Relaxed structures: P63/mmc Nb4AlC3(0001) on R-3m GeSb2Te4(0001)

13 cells of Nb4AlC3(0001) on 7 of GeSb2Te4(0001), with [52-70] along [41-50]; the film is strained by −0.3% and −0.3% in the plane and +0.4% along its normal. The learned potential PET-MAD placed the film on the substrate, for up to three pairs of terminations. DFT then relaxed up to 6 Å on each side of the interface, with the rest of the substrate held and the rest of the film rigid, and the same atoms of each slab alone.

The interface (13 Al, 39 C, 14 Ge, 52 Nb, 28 Sb and 56 Te atoms), relaxed in r2SCAN+rVV10:
202
Lattice="-2.1299 11.0674 0 -8.5197 -7.3783 0 0 0 50.4" pbc="T T F"
Te -8.518 -4.918 6.705
Te -6.388 -1.229 6.705
Te -2.128 -1.229 6.705
Te -8.518 2.46 6.705
Te -4.258 2.46 6.705
Te -6.388 6.149 6.705
Te -2.128 6.149 6.705
Sb -8.514 -2.457 8.404
Sb -4.254 -2.457 8.404
Sb -6.384 1.232 8.404
Sb -2.124 1.232 8.404
Sb -8.514 4.921 8.404
Sb -4.254 4.921 8.404
Sb -2.124 8.61 8.404
Te -8.518 -7.376 10.414
Te -6.388 -3.687 10.414
Te -8.518 0.002 10.414
Te -4.258 0.002 10.414
Te -6.388 3.691 10.414
Te -2.129 3.692 10.414
Te -4.259 7.381 10.414
Ge -8.52 -4.919 12.071
Ge -6.39 -1.23 12.071
Ge -2.13 -1.23 12.071
Ge -8.52 2.459 12.071
Ge -4.26 2.459 12.071
Ge -6.39 6.148 12.071
Ge -2.13 6.149 12.071
Te -8.52 -2.459 13.76
Te -4.26 -2.459 13.76
Te -6.39 1.23 13.76
Te -2.13 1.23 13.76
Te -8.52 4.919 13.76
Te -4.26 4.919 13.76
Te -2.13 8.608 13.76
Sb -6.39 -3.689 15.768
Sb -8.52 0 15.768
Sb -4.26 0 15.768
Sb 0 0 15.768
Sb -6.39 3.689 15.768
Sb -2.13 3.689 15.768
Sb -4.26 7.378 15.768
Te -8.52 -4.919 17.468
Te -6.39 -1.23 17.468
Te -2.13 -1.23 17.468
Te -8.52 2.459 17.468
Te -4.26 2.459 17.468
Te -6.39 6.148 17.468
Te -2.13 6.149 17.468
Te -8.52 -2.459 20.424
Te -4.26 -2.459 20.424
Te -6.39 1.23 20.424
Te -2.13 1.23 20.424
Te -8.52 4.919 20.424
Te -4.26 4.919 20.424
Te -2.13 8.608 20.424
Sb -6.39 -3.689 22.124
Sb -8.52 0 22.124
Sb -4.26 0 22.124
Sb 0 0 22.124
Sb -6.39 3.689 22.124
Sb -2.13 3.689 22.124
Sb -4.26 7.378 22.124
Te -8.52 -4.919 24.132
Te -6.39 -1.23 24.132
Te -2.13 -1.23 24.132
Te -8.52 2.459 24.132
Te -4.26 2.459 24.132
Te -6.39 6.148 24.132
Te -2.13 6.149 24.132
Ge -8.52 -2.459 25.821
Ge -4.26 -2.459 25.821
Ge -6.39 1.23 25.821
Ge -2.13 1.23 25.821
Ge -8.52 4.919 25.821
Ge -4.26 4.919 25.821
Ge -2.13 8.608 25.821
Te -8.519 -7.366 27.469
Te -6.424 -3.723 27.494
Te -8.513 0.028 27.509
Te -4.235 -0.011 27.506
Te -2.104 3.638 27.575
Te -6.469 3.695 27.586
Te -4.231 7.442 27.59
Sb -6.387 -1.238 29.14
Sb -8.507 -4.806 29.545
Sb -4.202 2.442 29.485
Sb -6.451 6.123 29.475
Sb -2.158 6.223 29.488
Sb -2.224 -1.236 29.553
Sb -8.46 2.396 29.58
Te -4.267 4.926 31.11
Te -4.436 -2.391 31.445
Te -6.318 1.043 31.449
Te -1.957 1.226 31.447
Te -8.614 4.799 31.433
Te -8.377 -2.302 31.453
Te -2.218 8.782 31.454
Nb -8.351 -5.6 33.772
Nb -6.549 -3.017 33.788
Nb -1.616 -0.733 33.771
Nb -4.755 -0.463 33.79
Nb -7.861 -0.185 33.789
Nb -9.195 2.67 33.772
Nb -2.939 2.089 33.875
Nb -6.069 2.374 33.861
Nb -1.14 4.635 33.862
Nb -4.256 4.929 33.869
Nb -7.375 5.203 33.87
Nb -2.46 7.488 33.871
Nb -5.565 7.773 33.86
C -6.387 -1.223 34.941
C -5.079 -4.047 34.978
C -8.189 -3.783 34.956
C -3.268 -1.503 34.958
C -9.485 -0.944 34.98
C -1.471 1.04 34.984
C -4.597 1.322 34.98
C -7.702 1.619 34.958
C -2.789 3.887 35.005
C -5.891 4.175 35.004
C -9.016 4.456 34.983
C -4.093 6.718 35.004
C -2.283 9.283 34.984
Nb -8.518 -7.373 36.26
Nb -6.722 -4.808 36.276
Nb -4.915 -2.262 36.277
Nb -8.021 -1.985 36.278
Nb -3.121 0.275 36.278
Nb -6.229 0.567 36.278
Nb -9.322 0.854 36.276
Nb -1.305 2.836 36.29
Nb -4.428 3.126 36.3
Nb -7.544 3.409 36.289
Nb -2.619 5.676 36.302
Nb -5.731 5.967 36.3
Nb -3.928 8.524 36.289
C -8.349 -5.577 37.627
C -6.548 -3.019 37.627
C -1.635 -0.745 37.626
C -4.751 -0.464 37.626
C -7.861 -0.186 37.627
C -2.942 2.082 37.633
C -6.067 2.364 37.633
C -9.175 2.654 37.627
C -1.133 4.64 37.633
C -4.257 4.926 37.639
C -7.377 5.208 37.633
C -2.451 7.487 37.633
C -5.571 7.774 37.633
Nb -5.073 -4.059 38.959
Nb -8.186 -3.775 38.959
Nb -3.271 -1.505 38.959
Nb -6.384 -1.221 38.959
Nb -9.497 -0.938 38.959
Nb -1.469 1.049 38.959
Nb -4.582 1.333 38.959
Nb -7.695 1.616 38.959
Nb -2.78 3.887 38.959
Nb -5.893 4.17 38.959
Nb -9.005 4.454 38.959
Nb -4.09 6.724 38.959
Nb -2.288 9.278 38.959
C -8.513 -7.37 40.261
C -6.711 -4.816 40.261
C -4.909 -2.262 40.261
C -8.021 -1.978 40.261
C -3.106 0.292 40.261
C -6.219 0.576 40.261
C -9.332 0.859 40.261
C -1.304 2.846 40.261
C -4.417 3.13 40.261
C -7.53 3.413 40.261
C -2.615 5.684 40.261
C -5.728 5.967 40.261
C -3.925 8.521 40.261
Nb -8.35 -5.572 41.44
Nb -6.548 -3.018 41.44
Nb -1.633 -0.748 41.44
Nb -4.746 -0.464 41.44
Nb -7.859 -0.181 41.44
Nb -2.944 2.09 41.44
Nb -6.056 2.373 41.44
Nb -9.169 2.657 41.44
Nb -1.141 4.644 41.44
Nb -4.254 4.927 41.44
Nb -7.367 5.211 41.44
Nb -2.452 7.481 41.44
Nb -5.565 7.765 41.44
Al -5.067 -4.055 43.652
Al -8.18 -3.771 43.652
Al -3.265 -1.501 43.652
Al -6.378 -1.217 43.652
Al -9.491 -0.934 43.652
Al -1.462 1.053 43.652
Al -4.575 1.337 43.652
Al -7.688 1.621 43.652
Al -2.773 3.891 43.652
Al -5.886 4.175 43.652
Al -8.999 4.458 43.652
Al -4.084 6.729 43.652
Al -2.282 9.283 43.652

The strained slab of P63/mmc Nb4AlC3(0001) alone (13 Al, 39 C and 52 Nb atoms), relaxed in r2SCAN+rVV10:
104
Lattice="-2.1299 11.0674 0 -8.5197 -7.3783 0 0 0 23.04" pbc="T T F"
Nb -8.351 -5.572 6.621
Nb -6.549 -3.018 6.621
Nb -1.634 -0.748 6.621
Nb -4.747 -0.464 6.621
Nb -7.859 -0.181 6.621
Nb -2.944 2.09 6.621
Nb -6.057 2.373 6.621
Nb -9.17 2.657 6.621
Nb -1.142 4.644 6.621
Nb -4.255 4.928 6.621
Nb -7.368 5.211 6.621
Nb -2.453 7.481 6.621
Nb -5.566 7.765 6.621
C -5.074 -4.058 7.751
C -8.187 -3.774 7.751
C -3.272 -1.504 7.751
C -6.385 -1.22 7.751
C -9.498 -0.937 7.751
C -1.47 1.05 7.751
C -4.582 1.334 7.751
C -7.696 1.617 7.751
C -2.78 3.888 7.751
C -5.893 4.171 7.751
C -9.006 4.455 7.751
C -4.091 6.725 7.751
C -2.289 9.279 7.751
Nb -8.512 -7.368 9.078
Nb -6.71 -4.814 9.078
Nb -4.908 -2.26 9.078
Nb -8.021 -1.976 9.078
Nb -3.105 0.294 9.078
Nb -6.218 0.578 9.078
Nb -9.331 0.862 9.078
Nb -1.303 2.848 9.078
Nb -4.416 3.132 9.078
Nb -7.529 3.416 9.078
Nb -2.614 5.686 9.078
Nb -5.727 5.97 9.078
Nb -3.925 8.524 9.078
C -8.352 -5.572 10.421
C -6.55 -3.018 10.421
C -1.635 -0.748 10.421
C -4.748 -0.464 10.421
C -7.861 -0.18 10.421
C -2.946 2.09 10.421
C -6.059 2.374 10.421
C -9.171 2.658 10.421
C -1.143 4.644 10.421
C -4.256 4.928 10.421
C -7.369 5.212 10.421
C -2.454 7.482 10.421
C -5.567 7.766 10.421
Nb -5.076 -4.059 11.744
Nb -8.189 -3.775 11.744
Nb -3.274 -1.505 11.744
Nb -6.387 -1.221 11.744
Nb -9.5 -0.937 11.744
Nb -1.472 1.049 11.744
Nb -4.585 1.333 11.744
Nb -7.698 1.617 11.744
Nb -2.783 3.887 11.744
Nb -5.896 4.171 11.744
Nb -9.008 4.454 11.744
Nb -4.093 6.725 11.744
Nb -2.291 9.279 11.744
C -8.516 -7.37 13.046
C -6.714 -4.816 13.046
C -4.912 -2.262 13.046
C -8.024 -1.978 13.046
C -3.109 0.292 13.046
C -6.222 0.576 13.046
C -9.335 0.86 13.046
C -1.307 2.846 13.046
C -4.42 3.13 13.046
C -7.533 3.414 13.046
C -2.618 5.684 13.046
C -5.731 5.968 13.046
C -3.929 8.522 13.046
Nb -8.353 -5.572 14.225
Nb -6.551 -3.018 14.225
Nb -1.636 -0.748 14.225
Nb -4.749 -0.464 14.225
Nb -7.862 -0.18 14.225
Nb -2.947 2.09 14.225
Nb -6.06 2.374 14.225
Nb -9.172 2.657 14.225
Nb -1.144 4.644 14.225
Nb -4.257 4.928 14.225
Nb -7.37 5.212 14.225
Nb -2.455 7.482 14.225
Nb -5.568 7.765 14.225
Al -5.07 -4.055 16.438
Al -8.183 -3.771 16.438
Al -3.268 -1.501 16.438
Al -6.381 -1.217 16.438
Al -9.494 -0.933 16.438
Al -1.465 1.053 16.438
Al -4.578 1.337 16.438
Al -7.691 1.621 16.438
Al -2.776 3.891 16.438
Al -5.889 4.175 16.438
Al -9.002 4.459 16.438
Al -4.087 6.729 16.438
Al -2.285 9.283 16.438

The interface (13 Al, 39 C, 14 Ge, 52 Nb, 28 Sb and 56 Te atoms), relaxed in r2SCAN+rVV10:
202
Lattice="-2.1299 11.0674 0 -8.5197 -7.3783 0 0 0 50.4" pbc="T T F"
Te -8.518 -4.918 6.792
Te -6.388 -1.229 6.792
Te -2.128 -1.229 6.792
Te -8.518 2.46 6.792
Te -4.258 2.46 6.792
Te -6.388 6.149 6.792
Te -2.128 6.149 6.792
Sb -8.514 -2.457 8.492
Sb -4.254 -2.457 8.492
Sb -6.384 1.232 8.492
Sb -2.124 1.232 8.492
Sb -8.514 4.921 8.492
Sb -4.254 4.921 8.492
Sb -2.124 8.61 8.492
Te -8.518 -7.376 10.502
Te -6.388 -3.687 10.502
Te -8.518 0.002 10.502
Te -4.258 0.002 10.502
Te -6.388 3.691 10.502
Te -2.129 3.692 10.502
Te -4.259 7.381 10.502
Ge -8.52 -4.919 12.158
Ge -6.39 -1.23 12.158
Ge -2.13 -1.23 12.158
Ge -8.52 2.459 12.158
Ge -4.26 2.459 12.158
Ge -6.39 6.148 12.158
Ge -2.13 6.149 12.158
Te -8.52 -2.459 13.847
Te -4.26 -2.459 13.847
Te -6.39 1.23 13.847
Te -2.13 1.23 13.847
Te -8.52 4.919 13.847
Te -4.26 4.919 13.847
Te -2.13 8.608 13.847
Sb -6.39 -3.689 15.856
Sb -8.52 0 15.856
Sb -4.26 0 15.856
Sb 0 0 15.856
Sb -6.39 3.689 15.856
Sb -2.13 3.689 15.856
Sb -4.26 7.378 15.856
Te -8.52 -4.919 17.556
Te -6.39 -1.23 17.556
Te -2.13 -1.23 17.556
Te -8.52 2.459 17.556
Te -4.26 2.459 17.556
Te -6.39 6.148 17.556
Te -2.13 6.149 17.556
Te -8.52 -2.459 20.511
Te -4.26 -2.459 20.511
Te -6.39 1.23 20.511
Te -2.13 1.23 20.511
Te -8.52 4.919 20.511
Te -4.26 4.919 20.511
Te -2.13 8.608 20.511
Sb -6.39 -3.689 22.211
Sb -8.52 0 22.211
Sb -4.26 0 22.211
Sb 0 0 22.211
Sb -6.39 3.689 22.211
Sb -2.13 3.689 22.211
Sb -4.26 7.378 22.211
Te -8.52 -4.919 24.219
Te -6.39 -1.23 24.219
Te -2.13 -1.23 24.219
Te -8.52 2.459 24.219
Te -4.26 2.459 24.219
Te -6.39 6.148 24.219
Te -2.13 6.149 24.219
Ge -8.52 -2.459 25.908
Ge -4.26 -2.459 25.908
Ge -6.39 1.23 25.908
Ge -2.13 1.23 25.908
Ge -8.52 4.919 25.908
Ge -4.26 4.919 25.908
Ge -2.13 8.608 25.908
Te -10.624 3.679 27.371
Te -2.11 3.66 27.485
Te -6.468 -3.669 27.616
Te -6.351 3.757 27.56
Te -4.214 7.352 27.574
Te -8.487 0.017 27.7
Te -4.297 0.007 27.695
Sb -6.352 -1.207 29.176
Sb -7.187 5.583 29.561
Sb -2.341 6.638 29.658
Sb -9.514 3.905 30.009
Sb -8.903 -4.73 30.149
Sb -3.637 9.004 30.104
Sb -4.402 2.809 30.695
Te -2.29 1.386 32.014
Te -6.488 1.63 32.171
Te -4.273 5.224 32.153
Te -8.35 -1.902 32.541
Te -6.495 -5.524 32.638
Te -4.327 -2.325 32.566
Te -2.161 9.021 32.781
Al -6.285 -3.246 34.586
Al -4.512 -0.804 34.74
Al -2.625 1.833 34.694
Al -5.875 2.058 34.695
Al -4.039 4.65 34.713
Al -8.026 -5.816 34.797
Al -9.364 -2.947 34.751
Al -7.674 -0.539 34.75
Al -9.002 2.375 34.845
Al -7.143 4.937 34.767
Al -2.212 7.258 34.835
Al -5.423 7.566 34.751
Al -1.375 -1.071 34.853
Nb -7.946 -4.039 36.917
Nb -3.03 -1.78 36.947
Nb -6.15 -1.493 36.913
Nb -1.223 0.782 36.914
Nb -4.334 1.058 36.874
Nb -7.46 1.33 36.916
Nb -2.541 3.616 36.884
Nb -5.663 3.882 36.893
Nb -3.871 6.448 36.906
Nb -6.976 6.732 36.919
Nb -9.27 -1.208 36.96
Nb -8.772 4.172 36.958
Nb -2.055 9.003 37.027
C -6.48 -5.087 38.135
C -4.684 -2.539 38.13
C -7.785 -2.252 38.133
C -2.87 0.027 38.123
C -5.978 0.299 38.114
C -1.07 2.58 38.117
C -4.18 2.852 38.102
C -7.29 3.125 38.13
C -2.401 5.406 38.125
C -5.504 5.687 38.116
C -9.087 0.582 38.157
C -10.416 3.435 38.158
C -3.705 8.232 38.154
Nb -8.121 -5.846 39.425
Nb -6.317 -3.293 39.427
Nb -1.405 -1.014 39.442
Nb -4.514 -0.733 39.42
Nb -7.625 -0.455 39.427
Nb -2.713 1.817 39.409
Nb -5.819 2.096 39.409
Nb -8.928 2.381 39.445
Nb -0.914 4.365 39.423
Nb -4.024 4.648 39.407
Nb -7.13 4.934 39.424
Nb -2.228 7.199 39.442
Nb -5.333 7.487 39.424
C -7.955 -4.052 40.762
C -3.04 -1.781 40.762
C -6.153 -1.498 40.762
C -9.266 -1.214 40.762
C -1.238 0.773 40.762
C -4.351 1.056 40.762
C -7.464 1.34 40.762
C -2.549 3.61 40.762
C -5.662 3.894 40.762
C -8.775 4.178 40.762
C -3.859 6.448 40.762
C -6.972 6.732 40.762
C -2.057 9.002 40.762
Nb -6.48 -5.089 42.062
Nb -4.678 -2.535 42.062
Nb -7.791 -2.251 42.062
Nb -2.876 0.019 42.062
Nb -5.989 0.303 42.062
Nb -9.102 0.586 42.062
Nb -1.074 2.573 42.062
Nb -4.187 2.857 42.062
Nb -7.3 3.14 42.062
Nb -10.412 3.424 42.062
Nb -2.384 5.411 42.062
Nb -5.497 5.694 42.062
Nb -3.695 8.248 42.062
C -8.12 -5.848 43.439
C -6.317 -3.294 43.439
C -1.402 -1.024 43.439
C -4.515 -0.74 43.439
C -7.628 -0.457 43.439
C -2.713 1.814 43.439
C -5.826 2.097 43.439
C -8.939 2.381 43.439
C -0.911 4.368 43.439
C -4.024 4.651 43.439
C -7.136 4.935 43.439
C -2.221 7.205 43.439
C -5.334 7.489 43.439
Nb -7.955 -4.05 44.55
Nb -3.04 -1.78 44.55
Nb -6.153 -1.496 44.55
Nb -9.265 -1.213 44.55
Nb -1.237 0.774 44.55
Nb -4.35 1.058 44.55
Nb -7.463 1.341 44.55
Nb -2.548 3.612 44.55
Nb -5.661 3.895 44.55
Nb -8.774 4.179 44.55
Nb -3.859 6.449 44.55
Nb -6.972 6.733 44.55
Nb -2.057 9.003 44.55

The strained slab of P63/mmc Nb4AlC3(0001) alone (13 Al, 39 C and 52 Nb atoms), relaxed in r2SCAN+rVV10:
104
Lattice="-2.1299 11.0674 0 -8.5197 -7.3783 0 0 0 23.04" pbc="T T F"
Al -8.178 -6.203 6.577
Al -6.375 -3.649 6.577
Al -4.573 -1.095 6.577
Al -7.686 -0.811 6.577
Al -2.771 1.459 6.577
Al -5.884 1.743 6.577
Al -8.997 2.027 6.577
Al -0.969 4.013 6.577
Al -4.082 4.297 6.577
Al -7.195 4.581 6.577
Al -2.279 6.851 6.577
Al -5.392 7.135 6.577
Al -3.59 9.689 6.577
Nb -8.012 -4.408 8.814
Nb -3.097 -2.138 8.814
Nb -6.21 -1.854 8.814
Nb -9.323 -1.57 8.814
Nb -1.295 0.416 8.814
Nb -4.407 0.7 8.814
Nb -7.52 0.984 8.814
Nb -2.605 3.254 8.814
Nb -5.718 3.538 8.814
Nb -8.831 3.821 8.814
Nb -3.916 6.092 8.814
Nb -7.029 6.375 8.814
Nb -2.114 8.646 8.814
C -6.54 -5.448 10.017
C -4.738 -2.893 10.017
C -7.851 -2.61 10.017
C -2.936 -0.339 10.017
C -6.049 -0.056 10.017
C -9.162 0.228 10.017
C -1.134 2.215 10.017
C -4.247 2.498 10.017
C -7.36 2.782 10.017
C -10.473 3.066 10.017
C -2.444 5.052 10.017
C -5.557 5.336 10.017
C -3.755 7.89 10.017
Nb -8.18 -6.203 11.314
Nb -6.378 -3.649 11.314
Nb -4.576 -1.095 11.314
Nb -7.689 -0.811 11.314
Nb -2.773 1.459 11.314
Nb -5.886 1.743 11.314
Nb -8.999 2.027 11.314
Nb -0.971 4.013 11.314
Nb -4.084 4.297 11.314
Nb -7.197 4.581 11.314
Nb -2.282 6.851 11.314
Nb -5.395 7.135 11.314
Nb -3.592 9.689 11.314
C -8.017 -4.407 12.65
C -3.102 -2.137 12.65
C -6.215 -1.853 12.65
C -9.328 -1.569 12.65
C -1.299 0.417 12.65
C -4.412 0.701 12.65
C -7.525 0.985 12.65
C -2.61 3.255 12.65
C -5.723 3.539 12.65
C -8.836 3.823 12.65
C -3.921 6.093 12.65
C -7.034 6.377 12.65
C -2.119 8.647 12.65
Nb -6.542 -5.444 13.95
Nb -4.739 -2.89 13.95
Nb -7.853 -2.607 13.95
Nb -2.937 -0.336 13.95
Nb -6.05 -0.053 13.95
Nb -9.163 0.231 13.95
Nb -1.135 2.218 13.95
Nb -4.248 2.501 13.95
Nb -7.361 2.785 13.95
Nb -10.474 3.069 13.95
Nb -2.446 5.056 13.95
Nb -5.559 5.339 13.95
Nb -3.756 7.893 13.95
C -8.181 -6.204 15.328
C -6.379 -3.65 15.328
C -4.577 -1.096 15.328
C -7.689 -0.812 15.328
C -2.774 1.458 15.328
C -5.887 1.742 15.328
C -9 2.026 15.328
C -0.972 4.012 15.328
C -4.085 4.296 15.328
C -7.198 4.58 15.328
C -2.283 6.85 15.328
C -5.396 7.134 15.328
C -3.593 9.688 15.328
Nb -8.016 -4.406 16.439
Nb -3.101 -2.135 16.439
Nb -6.214 -1.852 16.439
Nb -9.327 -1.568 16.439
Nb -1.299 0.419 16.439
Nb -4.412 0.702 16.439
Nb -7.525 0.986 16.439
Nb -2.61 3.256 16.439
Nb -5.722 3.54 16.439
Nb -8.835 3.824 16.439
Nb -3.92 6.094 16.439
Nb -7.033 6.378 16.439
Nb -2.118 8.648 16.439
